Relaxed point defects in BaCu2O2 (I41/amd)

Each is one defect in a periodic cell, named by the atoms that it adds and removes. Nearby atoms may have rearranged, and its site needn't be the most stable one. Unless it was free, the lattice is the bulk crystal's, which may come from another functional.

One interstitial O atom (Ba4Cu8O9), relaxed in r2SCAN with the lattice free:
21
Lattice="-5.8383 -0.0644 -0.1255 -5.9028 -5.9027 -0.2511 -11.5829 -11.5828 9.3053" pbc="T T T"
O -2.93 -1.598 0.914
O -6.131 -4.641 1.017
Ba -5.867 -1.704 1.121
Cu -4.653 -4.564 2.081
Cu -7.621 -4.429 2.085
O -9.123 -4.539 3.119
O -12.737 -9.209 3.151
Ba -8.772 -7.272 3.276
O -11.505 -6.921 3.434
Cu -11.48 -11.391 4.472
Cu -11.615 -8.423 4.468
Ba -14.34 -10.177 5.431
O -11.403 -9.913 5.535
O -14.447 -13.113 5.639
Cu -18.855 -13.177 6.654
Cu -15.95 -13.152 6.671
O -20.35 -16.12 7.835
O -17.41 -13.179 7.772
Ba -11.486 -10.238 8.055
Cu -20.352 -14.674 8.953
Cu -14.475 -11.677 9.187
